Relaxed surfaces of CsMo3Cl7 (P-31c)

Miller indices refer to the conventional cell with roughly a = 9.8 Å, c = 14.1 Å. A slab's termination, or an adsorbate's site, needn't be the most stable one. Unless it was free, the lattice is the bulk crystal's, which may come from another functional.

A (10-10) slab (56 Cl, 8 Cs and 24 Mo atoms), relaxed in r2SCAN+rVV10:
88
Lattice="9.7656 0 0 0 14.0927 0 0 0 36.5134" pbc="T T F"
Cl 7.75 1.263 8.248
Cl 2.015 5.783 8.248
Cs 4.883 3.523 8.571
Cl 1.36 2.433 8.72
Cl 8.406 4.614 8.72
Mo 8.967 2.49 9.934
Mo 0.799 4.556 9.934
Cl 3.523 1.104 11.043
Cl 6.242 5.942 11.043
Cl 9.678 0.497 11.212
Mo 1.472 2.424 11.216
Mo 8.294 4.622 11.216
Cl 0.088 6.55 11.212
Cl 6.86 2.563 11.302
Cl 2.906 4.484 11.302
Mo 9.002 2.487 12.534
Mo 0.764 4.559 12.534
Cl 1.444 2.459 13.695
Cl 8.322 4.587 13.695
Cl 8.066 8.154 13.745
Cl 1.7 12.985 13.745
Cs 4.848 0.031 14.063
Cs 4.918 7.015 14.063
Cl 1.455 9.55 14.335
Cl 8.311 11.589 14.335
Cl 8.047 1.197 14.357
Cl 1.719 5.849 14.357
Mo 9.023 9.507 15.506
Mo 0.742 11.632 15.506
Cl 2.996 1.185 16.67
Cl 6.77 5.862 16.67
Cl 0.008 7.55 16.821
Mo 1.502 9.515 16.816
Cl 6.893 9.535 16.781
Cl 2.873 11.604 16.781
Mo 8.264 11.624 16.816
Cl 9.758 13.589 16.821
Cs 0 3.523 16.904
Cl 3.566 8.221 16.943
Cl 6.2 12.918 16.943
Cl 6.289 2.488 17.198
Cl 3.477 4.558 17.198
Mo 9.008 9.514 18.105
Mo 0.758 11.625 18.105
Mo 4.125 2.468 18.409
Mo 5.641 4.579 18.409
Cl 1.406 9.535 19.316
Cl 8.36 11.604 19.316
Cl 8.448 1.175 19.57
Cl 1.317 5.871 19.57
Cs 4.883 10.569 19.609
Cl 4.891 0.504 19.692
Cl 2.01 2.489 19.733
Mo 6.385 2.469 19.697
Mo 3.381 4.578 19.697
Cl 7.756 4.557 19.733
Cl 4.875 6.542 19.692
Cl 7.878 8.231 19.843
Cl 1.887 12.908 19.843
Mo 4.141 2.46 21.008
Mo 5.625 4.586 21.008
Cl 6.338 2.503 22.178
Cl 3.428 4.543 22.178
Cl 3.164 8.243 22.156
Cl 6.602 12.896 22.156
Cs 9.731 7.077 22.45
Cs 0.035 14.062 22.45
Cl 3.183 1.108 22.769
Cl 6.583 5.938 22.769
Cl 6.327 9.505 22.819
Cl 3.439 11.634 22.819
Mo 4.119 9.533 23.98
Mo 5.647 11.606 23.98
Cl 1.977 9.609 25.212
Cl 7.789 11.53 25.212
Cl 4.795 7.543 25.302
Mo 6.355 9.47 25.298
Mo 3.411 11.669 25.298
Cl 4.971 13.596 25.302
Cl 8.406 8.15 25.471
Cl 1.359 12.989 25.471
Mo 4.084 9.537 26.579
Mo 5.682 11.602 26.579
Cl 6.243 9.479 27.794
Cl 3.523 11.66 27.794
Cs 0 10.569 27.942
Cl 2.868 8.309 28.266
Cl 6.898 12.83 28.266

A (0001) slab (28 Cl, 4 Cs and 12 Mo atoms), relaxed in r2SCAN+rVV10 with the first 15 atoms held:
44
Lattice="9.7656 0 0 -4.8828 8.4573 0 0 0 29.9658" pbc="T T F"
Cl -1.402 3.131 12.747
Cl 2.872 5.678 12.747
Cl -1.47 8.106 12.747
Mo 0.76 4.344 12.77
Mo -1.501 5.627 12.77
Mo 0.741 6.944 12.77
Cl 6.551 0.33 14.058
Cl 1.893 2.619 14.058
Cl 6.205 5.509 14.058
Cl 0 5.638 14.729
Cs 0 0 15.236
Cl 4.883 2.819 15.743
Cl -1.322 2.949 16.414
Cl 2.99 5.838 16.414
Cl -1.668 8.128 16.414
Cl 0 5.638 8.669
Cs 0 0 9.213
Cl 3.292 0.341 9.306
Cl 7.824 2.681 9.306
Cl 3.532 5.436 9.306
Cl 1.398 3.119 10.666
Mo -0.765 4.349 10.657
Mo 1.499 5.62 10.657
Cl -2.881 5.687 10.666
Mo -0.734 6.945 10.657
Cl 1.483 8.109 10.666
Cs 4.883 2.819 12.151
Mo 4.125 1.525 17.74
Mo 6.382 2.81 17.74
Mo 4.141 4.123 17.74
Cl 6.317 0.326 17.758
Cl 2.007 2.824 17.758
Cl 6.325 5.307 17.758
Cs 0 5.638 19.368
Cl 3.361 0.384 19.814
Cl 7.753 2.719 19.814
Cl 3.535 5.355 19.814
Mo 5.601 1.499 19.854
Mo 3.381 2.857 19.854
Mo 5.667 4.101 19.854
Cl 1.379 2.993 21.172
Cl -2.98 5.767 21.172
Cl 1.602 8.155 21.172
Cl 4.883 2.819 21.822

A (10-11) slab (56 Cl, 8 Cs and 24 Mo atoms), relaxed in r2SCAN+rVV10 with the first 37 atoms held:
88
Lattice="9.7656 0 0 4.8828 16.4356 0 0 0 32.4309" pbc="T T F"
Cl 6.205 2.197 13.081
Cl 9.766 2.706 13.537
Cl 12.98 12.924 13.478
Mo 0.741 0.354 13.648
Cl 6.353 14.399 13.569
Mo 3.382 8.513 13.747
Cl 7.755 8.519 13.692
Mo 4.123 6.04 13.76
Cl 11.088 9.556 14.512
Cl 2.99 4.048 14.576
Cl 13.178 16.172 14.633
Cl 4.883 10.198 14.746
Cl 6.285 5.435 14.811
Mo 5.643 7.852 14.848
Cl 7.873 11.746 15.442
Cs 9.766 6.162 15.611
Cl 1.668 0.51 15.892
Cl 3.481 7.209 15.876
Cs 4.883 1.69 16.215
Cl 8.097 2.87 16.539
Cl 11.168 12.607 16.555
Cs 4.883 13.654 16.82
Cl 6.776 8.069 16.989
Mo 9.006 11.964 17.583
Cl 8.364 14.38 17.619
Cl 9.766 9.617 17.685
Cl 1.47 3.643 17.798
Cl 3.561 10.259 17.919
Cl 11.658 15.768 17.855
Cl 6.893 11.296 18.739
Mo 11.267 11.303 18.684
Mo 10.526 13.776 18.671
Mo 9.024 3.026 18.783
Cl 9.766 0.674 18.893
Cl 8.295 5.417 18.862
Cl 11.434 6.891 18.952
Cl 3.561 1.183 19.35
Cl 12.692 16.127 8.246
Cl 1.391 0.511 9.297
Cl 3.201 7.06 9.368
Cs 4.872 1.629 9.716
Mo 13.873 16.327 10.33
Cl 8.373 2.315 10.389
Cl 4.863 13.971 10.413
Cl 1.905 3.643 10.613
Cl 6.332 8.009 10.553
Cl 8.45 14.622 10.641
Mo 0.77 1.696 11.418
Mo 6.38 15.654 11.427
Mo 4.133 7.368 11.523
Cl 11.766 15.643 11.509
Cl 4.899 5.014 11.64
Cl 3.421 9.756 11.6
Cl 6.575 11.271 11.819
Cl 8.423 5.541 12.09
Cs 9.804 11.938 12.409
Mo 8.269 1.036 12.52
Cl 2.877 0.967 12.568
Mo 5.621 9.192 12.616
Mo 13.909 14.983 12.557
Cl 2.01 6.741 12.652
Mo 6.387 6.705 12.652
Cs 4.91 7.615 19.647
Mo 9.019 10.617 19.806
Mo 8.265 13.109 19.765
Cl 12.64 13.072 19.814
Mo 1.506 2.351 19.893
Cl 6.907 2.395 19.886
Mo 10.509 4.842 19.854
Cl 6.214 14.332 20.315
Cl 8.039 8.568 20.64
Cl 11.218 10.057 20.838
Cl 9.746 14.798 20.809
Cl 2.892 4.194 20.894
Mo 10.498 12.438 20.904
Mo 9.021 1.695 21.017
Mo 8.283 4.166 21.004
Cl 6.216 5.193 21.819
Cl 8.285 11.814 21.892
Cl 12.756 16.155 21.906
Cl 9.797 5.856 22.008
Cl 1.424 1.073 22.054
Mo 10.563 3.507 22.088
Cs 4.885 1.921 22.639
Cl 8.407 2.877 23.148
Cs 4.768 13.576 23.115
Cl 11.386 12.706 23.175
Cl 2.003 3.707 24.181

A (2-1-14) slab (112 Cl, 16 Cs and 48 Mo atoms), relaxed in r2SCAN+rVV10 with the first 88 atoms held:
176
Lattice="16.9145 0 0 0 24.0847 0 0 0 30.9695" pbc="T T F"
Mo 1.514 6.331 12.766
Mo 4.114 6.346 12.755
Mo 12.801 18.388 12.755
Mo 15.401 18.373 12.766
Cl 5.638 0.03 13.645
Cl 11.276 12.072 13.645
Cl 11.237 8.584 13.718
Cl 5.678 20.626 13.718
Cl 14.295 2.551 13.904
Cl 2.949 10.608 13.874
Cl 2.619 14.593 13.904
Cl 13.966 22.65 13.874
Cl 8.128 2.369 14.036
Cl 5.326 4.606 14.038
Cl 0.351 8.145 14.035
Mo 2.83 8.183 14.035
Cl 8.787 14.411 14.036
Cl 11.588 16.648 14.038
Mo 14.085 20.226 14.035
Cl 16.563 20.188 14.035
Cs 0 0.327 14.056
Mo 2.83 4.512 14.078
Cl 0.351 4.55 14.078
Cs 14.095 6.348 14.056
Cl 5.326 8.09 14.075
Cl 8.128 10.327 14.077
Cs 0 12.369 14.056
Mo 14.085 16.555 14.078
Cl 16.563 16.593 14.078
Cs 2.819 18.39 14.056
Cl 11.588 20.132 14.075
Cl 8.787 22.369 14.077
Cl 2.949 2.088 14.238
Cl 14.295 10.145 14.208
Cl 13.966 14.13 14.238
Cl 2.619 22.187 14.208
Cl 11.237 4.112 14.394
Cl 5.678 16.155 14.394
Cl 11.276 0.623 14.467
Cl 5.638 12.666 14.467
Mo 1.514 6.365 15.347
Mo 15.401 18.407 15.347
Mo 4.114 6.35 15.358
Mo 12.801 18.392 15.358
Mo 9.971 2.371 15.623
Mo 12.571 2.386 15.612
Mo 4.344 14.429 15.612
Mo 6.944 14.413 15.623
Cl 2.819 8.113 16.502
Cl 14.095 20.155 16.502
Cl 2.78 4.624 16.575
Cl 14.135 16.666 16.575
Cl 11.406 6.648 16.731
Cl 5.509 18.69 16.731
Cl 11.076 10.634 16.761
Cl 5.838 22.676 16.761
Cl 8.809 0.591 16.935
Mo 11.287 0.553 16.935
Cl 13.783 0.646 16.895
Cs 5.638 2.388 16.913
Cl 13.783 4.13 16.932
Cl 8.809 4.186 16.892
Mo 11.287 4.224 16.892
Cl 16.585 6.367 16.934
Cs 8.457 8.409 16.913
Cl 0.33 10.452 16.893
Mo 5.627 12.595 16.935
Cl 8.106 12.633 16.935
Cl 3.131 12.689 16.895
Cs 11.276 14.431 16.913
Cl 3.131 16.173 16.932
Cl 8.106 16.228 16.892
Mo 5.627 16.266 16.892
Cl 0.33 18.41 16.934
Cs 8.457 20.452 16.913
Cl 16.585 22.494 16.893
Cl 5.838 6.185 17.065
Cl 5.509 10.171 17.095
Cl 11.076 18.227 17.065
Cl 11.406 22.213 17.095
Cl 2.78 0.153 17.251
Cl 14.095 8.706 17.324
Cl 14.135 12.195 17.251
Cl 2.819 20.748 17.324
Mo 9.971 2.405 18.204
Mo 12.571 2.39 18.215
Mo 4.344 14.433 18.215
Mo 6.944 14.448 18.204
Cl 14.213 10.289 8.185
Cl 2.701 22.331 8.185
Cl 8.056 10.227 8.4
Cl 8.859 22.269 8.4
Cl 11.233 8.503 8.746
Cl 11.206 12.005 8.685
Cl 5.682 20.545 8.746
Cl 5.708 24.047 8.685
Mo 9.948 10.269 9.914
Mo 12.555 10.287 9.875
Mo 4.359 22.33 9.875
Mo 6.967 22.312 9.914
Cl 5.812 6.532 11.006
Cl 11.102 18.574 11.006
Cl 5.612 2.523 11.091
Cl 11.303 14.565 11.091
Cl 3.16 0.009 11.168
Mo 5.644 0.094 11.166
Cl 8.134 0.051 11.193
Cl 16.611 6.288 11.208
Mo 11.292 8.464 11.224
Cl 13.776 8.558 11.18
Cs 5.78 10.135 11.179
Cl 8.781 12.093 11.193
Mo 11.271 12.137 11.166
Cl 13.754 12.052 11.168
Cl 0.303 18.33 11.208
Mo 5.623 20.506 11.224
Cl 3.138 20.6 11.18
Cs 11.135 22.177 11.179
Cs 8.409 4.366 11.267
Cl 8.816 8.456 11.261
Cs 8.506 16.408 11.267
Cl 8.099 20.498 11.261
Cl 11.423 6.008 11.372
Cl 5.492 18.05 11.372
Cl 2.778 8.073 11.537
Cl 14.136 20.115 11.537
Cl 2.815 4.576 11.602
Cl 14.1 16.619 11.602
Mo 9.979 10.317 12.491
Mo 12.574 10.312 12.483
Mo 4.341 22.355 12.483
Mo 6.936 22.359 12.491
Mo 12.798 10.466 18.487
Mo 15.393 10.462 18.478
Mo 1.522 22.504 18.478
Mo 4.116 22.508 18.487
Cl 11.236 0.663 19.433
Cl 11.272 4.16 19.367
Cl 5.679 12.706 19.433
Cl 5.642 16.202 19.367
Cl 2.965 2.728 19.598
Cl 13.949 14.77 19.598
Cl 0.358 0.28 19.708
Mo 2.834 0.272 19.745
Cs 16.866 4.37 19.703
Mo 14.08 12.315 19.745
Cl 16.556 12.323 19.708
Cs 0.048 16.413 19.703
Cl 5.319 0.178 19.789
Cl 8.154 2.448 19.762
Mo 14.101 8.642 19.803
Cl 11.618 8.727 19.802
Cl 16.591 8.685 19.777
Cs 2.678 10.643 19.79
Cl 11.596 12.221 19.789
Cl 8.761 14.491 19.762
Cl 0.324 20.728 19.777
Mo 2.814 20.684 19.803
Cl 5.297 20.769 19.802
Cs 14.237 22.686 19.79
Cl 14.069 6.214 19.878
Cl 2.845 18.256 19.878
Cl 14.269 2.204 19.963
Cl 2.645 14.247 19.963
Mo 12.817 10.491 21.095
Mo 15.424 10.509 21.055
Mo 4.098 22.534 21.095
Mo 1.49 22.551 21.055
Cl 2.775 0.234 22.224
Cl 14.139 12.276 22.224
Cl 14.166 8.774 22.284
Cl 2.749 20.816 22.284
Cl 0.401 10.552 22.57
Cl 16.513 22.594 22.57
Cl 11.158 10.49 22.784
Cl 5.756 22.532 22.784

A (10-13) slab (84 Cl, 12 Cs and 36 Mo atoms), relaxed in r2SCAN+rVV10 with the first 73 atoms held:
132
Lattice="9.7656 0 0 4.8828 29.023 0 0 0 32.3095" pbc="T T F"
Cl 1.402 7.367 12.704
Cl 3.215 4.282 12.918
Cl 11.434 13.952 12.912
Cl 9.766 16.947 13.176
Cl 2.872 10.598 13.275
Mo 8.265 10.565 13.319
Mo 5.624 25.177 13.263
Cl 3.561 17.386 13.7
Cl 11.168 20.101 13.691
Cl 11.088 27.057 13.693
Cs 4.883 7.597 13.759
Cl 13.178 24.15 13.808
Cl 4.883 1.203 13.86
Mo 10.526 9.442 13.943
Cs 4.883 14.236 14.101
Mo 9.006 19.03 14.26
Cl 4.883 27.269 14.343
Cl 6.353 4.323 14.395
Cs 4.883 20.876 14.444
Cl 8.444 1.416 14.51
Cl 8.364 8.372 14.512
Cl 6.205 11.086 14.503
Mo 4.142 3.296 14.939
Cl 6.893 17.875 14.928
Mo 11.267 17.908 14.884
Cl 9.766 11.526 15.027
Cl 8.097 14.52 15.291
Cl 6.551 24.191 15.285
Mo 9.024 16.757 15.523
Cl 8.364 21.105 15.499
Mo 6.384 2.145 15.579
Cl 2.011 2.2 15.574
Cl 1.893 8.561 15.906
Cl 7.873 27.913 15.913
Cl 11.236 15.752 16.107
Mo 10.526 20.056 16.108
Mo 4.123 1.023 16.202
Cl 3.413 5.327 16.203
Cs 9.766 25.051 16.155
Cl 2.99 12.519 16.403
Cl 11.658 22.189 16.397
Mo 8.265 18.934 16.731
Cl 12.638 18.879 16.736
Mo 5.624 4.322 16.787
Cl 11.168 28.997 16.81
Cl 6.551 6.559 17.018
Cl 12.98 25.911 17.025
Cl 4.883 9.554 17.282
Mo 3.382 3.171 17.426
Cl 7.755 3.204 17.382
Mo 10.507 17.783 17.37
Cl 8.444 9.993 17.806
Cl 6.285 12.708 17.798
Cl 6.205 19.663 17.8
Cs 9.766 0.203 17.866
Cl 8.295 16.756 17.915
Mo 5.643 2.049 18.049
Cl 4.883 22.833 17.967
Cs 9.766 6.843 18.208
Mo 4.123 11.637 18.367
Cl 9.766 19.876 18.449
Cl 6.353 25.952 18.501
Cl 3.481 0.978 18.618
Cl 1.322 3.693 18.61
Cs 9.766 13.483 18.55
Cl 8.444 23.045 18.616
Cl 2.011 10.482 19.034
Mo 6.384 10.515 18.99
Mo 13.907 24.926 19.046
Cl 4.883 4.132 19.134
Cl 3.215 7.127 19.398
Cl 11.434 16.798 19.391
Cl 3.481 13.712 19.606
Cl 12.658 27.291 8.264
Cl 8.059 11.492 8.802
Cl 4.857 24.348 9.047
Cl 8.426 24.801 9.545
Cl 6.244 27.5 9.568
Cl 9.766 8.559 9.743
Mo 13.852 26.432 10.165
Cl 11.212 11.705 10.285
Cs 9.762 21.767 10.312
Cl 3.528 8.756 10.418
Cs 9.75 28.248 10.548
Mo 9.012 10.677 10.82
Mo 6.364 25.318 10.77
Cl 11.751 25.238 10.853
Cl 13.019 21.892 11.136
Mo 4.139 24.154 11.421
Cl 13.225 28.503 11.421
Mo 11.266 9.537 11.467
Cl 6.887 9.576 11.484
Cl 7.822 6.26 11.766
Cl 6.363 23.15 11.981
Mo 5.627 27.459 12.003
Mo 9 8.419 12.098
Cl 8.298 12.711 12.073
Cl 1.848 0.585 12.237
Cl 7.838 19.891 12.266
Cs 9.786 3.682 12.421
Cl 7.743 26.279 12.623
Mo 13.142 26.324 12.642
Mo 10.503 11.715 12.669
Mo 4.146 9.363 19.644
Mo 6.389 23.798 19.689
Cl 11.789 23.802 19.682
Cl 6.78 1.205 19.974
Cl 12.79 20.487 20.065
Cl 6.351 8.374 20.241
Mo 5.646 12.666 20.207
Cs 4.848 17.56 20.224
Mo 4.145 22.654 20.323
Cl 13.133 26.936 20.302
Cl 6.799 14.852 20.494
Mo 3.383 11.545 20.842
Cl 7.762 11.518 20.817
Cl 6.325 21.619 20.925
Mo 5.604 25.984 20.882
Cl 6.454 28.217 21.078
Mo 5.638 10.411 21.49
Mo 13.15 24.798 21.539
Cl 7.752 24.916 21.459
Cl 11.116 12.33 21.877
Cl 3.442 9.38 22.026
Cs 9.755 22.17 22.119
Mo 5.672 23.712 22.16
Cl 4.881 12.533 22.56
Cl 13.297 22.604 22.748
Cl 11.126 25.291 22.748
Cl 4.881 25.795 23.246
Cl 6.597 9.619 23.502
Cl 6.851 22.868 24.089

A (10-12) slab (56 Cl, 8 Cs and 24 Mo atoms), relaxed in r2SCAN+rVV10 with the first 50 atoms held:
88
Lattice="9.7656 0 0 0 22.016 0 0 0 31.2323" pbc="T T F"
Cl 1.402 17.53 12.817
Mo 8.265 20.786 12.826
Cs 4.883 2.523 12.909
Cs 0 13.531 12.909
Mo 1.501 6.276 12.993
Cl 6.893 6.252 13.042
Cl 8.364 9.532 13.001
Cl 3.215 14.539 13.604
Mo 0.76 19.8 13.648
Cl 1.893 10.765 13.681
Mo 9.024 5.265 13.836
Mo 0.76 8.615 13.795
Cs 4.883 17.952 13.812
Cl 6.205 21.52 13.892
Cl 8.097 3.024 14.025
Cl 0 0.033 14.324
Cl 8.364 18.854 14.406
Cl 1.47 4.386 14.597
Cl 2.872 7.576 14.631
Mo 8.265 7.629 14.616
Cl 6.353 14.854 15.047
Cl 4.883 11.69 15.103
Cl 2.99 1.265 15.491
Mo 0.741 6.618 15.459
Cl 6.205 8.545 15.53
Cl 8.444 12.02 15.702
Cl 1.893 19.3 15.741
Mo 4.142 13.947 15.773
Cl 0 8.875 16.129
Cl 8.295 5.71 16.186
Mo 6.384 12.936 16.616
Cl 2.011 12.989 16.601
Cl 3.413 16.178 16.636
Cl 6.285 1.711 16.826
Cl 4.883 20.532 16.908
Cl 6.551 17.541 17.207
Cl 8.444 21.061 17.341
Cs 0 2.613 17.421
Mo 4.123 11.95 17.438
Mo 5.624 15.3 17.397
Mo 4.123 0.765 17.585
Cl 1.668 6.026 17.629
Cl 2.99 9.8 17.552
Cl 6.285 11.032 18.231
Mo 3.382 14.289 18.239
Cl 7.755 14.313 18.19
Cs 4.883 7.034 18.323
Cs 0 18.042 18.323
Cl 3.481 3.035 18.415
Mo 6.384 21.795 18.407
Cl 8.063 20.854 8.227
Cl 1.451 21.354 9.645
Cl 0.006 18.151 9.69
Cl 7.825 7.765 10.124
Cl 3.534 18.471 10.322
Mo 9.017 20.433 10.353
Cl 8.308 0.651 11.206
Mo 1.504 19.434 11.2
Cl 6.892 19.462 11.21
Cl 1.391 8.213 11.405
Cl 9.759 5.016 11.485
Cl 1.699 2.027 11.908
Cl 3.567 5.595 11.892
Cs 4.893 8.903 12.007
Mo 9.007 18.448 12.028
Mo 0.741 21.798 11.983
Cl 7.886 16.229 12.149
Mo 8.998 7.261 12.168
Cl 2.872 20.804 12.781
Cl 2.01 21.777 18.451
Cl 6.762 4.336 19.084
Mo 5.65 13.304 19.065
Mo 5.642 2.117 19.204
Cs 9.756 11.662 19.225
Mo 4.141 20.783 19.25
Cl 1.316 14.97 19.34
Cl 3.183 18.538 19.324
Cl 4.89 15.549 19.748
Cl 3.492 12.351 19.827
Mo 3.379 1.131 20.032
Cl 7.756 1.103 20.022
Cl 6.34 19.914 20.026
Mo 5.631 0.132 20.88
Cl 1.349 2.093 20.91
Cl 6.824 12.8 21.109
Cl 4.877 2.414 21.543
Cl 3.432 21.227 21.587
Cl 6.585 21.727 23.006

A (11-20) slab (84 Cl, 12 Cs and 36 Mo atoms), relaxed in r2SCAN+rVV10 with the first 72 atoms held:
132
Lattice="14.0927 0 0 0 16.9145 0 0 0 33.2674" pbc="T T F"
Cl 5.868 5.509 13.073
Cl 12.915 11.406 13.073
Cl 9.535 0.351 13.221
Cl 9.535 5.326 13.153
Cl 2.489 11.588 13.153
Cl 2.489 16.563 13.221
Mo 9.513 2.83 13.252
Mo 2.467 14.085 13.252
Cl 5.868 0.33 13.419
Cl 12.915 16.585 13.419
Cl 12.915 5.838 13.644
Cl 5.868 11.076 13.644
Cl 2.489 5.678 13.762
Cl 9.535 11.237 13.762
Cl 11.604 2.78 14.623
Cl 4.557 14.135 14.623
Cl 1.178 2.619 14.741
Cl 8.224 14.295 14.741
Cl 8.224 8.128 14.966
Cl 1.178 8.787 14.966
Mo 4.58 5.627 15.133
Mo 11.626 11.287 15.133
Cl 4.557 3.131 15.232
Cl 4.557 8.106 15.163
Cl 11.604 8.809 15.163
Cl 11.604 13.783 15.232
Cl 8.224 2.949 15.312
Cl 1.178 13.966 15.312
Mo 2.467 4.344 15.874
Mo 2.467 6.944 15.893
Mo 9.513 9.971 15.893
Mo 9.513 12.571 15.874
Cs 0 0 16.634
Cs 7.046 0 16.634
Cl 0.507 5.638 16.634
Cl 6.539 5.638 16.634
Cs 10.569 5.638 16.634
Cs 3.523 11.276 16.634
Cl 7.553 11.276 16.634
Cl 13.586 11.276 16.634
Mo 4.58 4.344 17.394
Mo 4.58 6.944 17.375
Mo 11.626 9.971 17.375
Mo 11.626 12.571 17.394
Cl 12.915 2.949 17.956
Cl 2.489 3.131 18.036
Cl 9.535 13.783 18.036
Cl 5.868 13.966 17.956
Mo 2.467 5.627 18.135
Cl 2.489 8.106 18.104
Cl 9.535 8.809 18.104
Mo 9.513 11.287 18.135
Cl 12.915 8.128 18.302
Cl 5.868 8.787 18.302
Cl 5.868 2.619 18.526
Cl 12.915 14.295 18.526
Cl 9.535 2.78 18.644
Cl 2.489 14.135 18.644
Cl 4.557 5.678 19.506
Cl 11.604 11.237 19.506
Cl 8.224 5.838 19.624
Cl 1.178 11.076 19.624
Cl 1.178 0.33 19.848
Cl 8.224 16.585 19.848
Cl 11.604 0.351 20.046
Mo 11.626 2.83 20.015
Mo 4.58 14.085 20.015
Cl 4.557 16.563 20.046
Cl 11.604 5.326 20.115
Cl 4.557 11.588 20.115
Cl 1.178 5.509 20.195
Cl 8.224 11.406 20.195
Cl 13.039 2.936 8.325
Cl 5.993 13.979 8.325
Cl 9.563 2.807 8.883
Cl 2.516 14.107 8.883
Cl 8.118 5.837 9.958
Cl 1.072 11.077 9.958
Cl 1.226 0.325 10.075
Cl 8.272 16.59 10.075
Mo 11.646 2.847 10.241
Mo 4.599 14.067 10.241
Cl 11.635 0.369 10.279
Cl 11.583 5.35 10.348
Cl 4.537 11.565 10.348
Cl 4.588 16.545 10.279
Mo 9.529 1.515 10.992
Mo 9.505 4.116 10.986
Mo 2.459 12.799 10.986
Mo 2.482 15.4 10.992
Cl 7.545 2.8 11.727
Cl 0.499 14.115 11.727
Cs 3.474 2.636 11.801
Cl 13.604 2.851 11.767
Cs 7.003 8.421 11.811
Cs 14.049 8.494 11.811
Cl 6.558 14.064 11.767
Cs 10.52 14.279 11.801
Mo 11.629 1.523 12.486
Mo 11.614 4.118 12.505
Mo 4.568 12.797 12.505
Mo 4.583 15.392 12.486
Mo 9.51 1.523 20.781
Mo 9.525 4.118 20.762
Mo 2.479 12.797 20.762
Mo 2.463 15.392 20.781
Cs 3.573 2.636 21.467
Cl 13.594 2.8 21.54
Cl 7.535 2.851 21.501
Cs 0.043 8.421 21.456
Cs 7.09 8.494 21.456
Cl 0.489 14.064 21.501
Cl 6.548 14.115 21.54
Cs 10.619 14.279 21.467
Mo 11.61 1.515 22.275
Mo 11.634 4.116 22.281
Mo 4.588 12.799 22.281
Mo 4.564 15.4 22.275
Cl 9.556 5.35 22.919
Cl 2.509 11.565 22.919
Cl 9.504 0.369 22.988
Mo 9.493 2.847 23.027
Mo 2.447 14.067 23.027
Cl 2.458 16.545 22.988
Cl 5.821 0.325 23.193
Cl 12.867 16.59 23.193
Cl 13.021 5.837 23.31
Cl 5.974 11.077 23.31
Cl 11.576 2.807 24.384
Cl 4.53 14.107 24.384
Cl 8.1 2.936 24.942
Cl 1.054 13.979 24.942
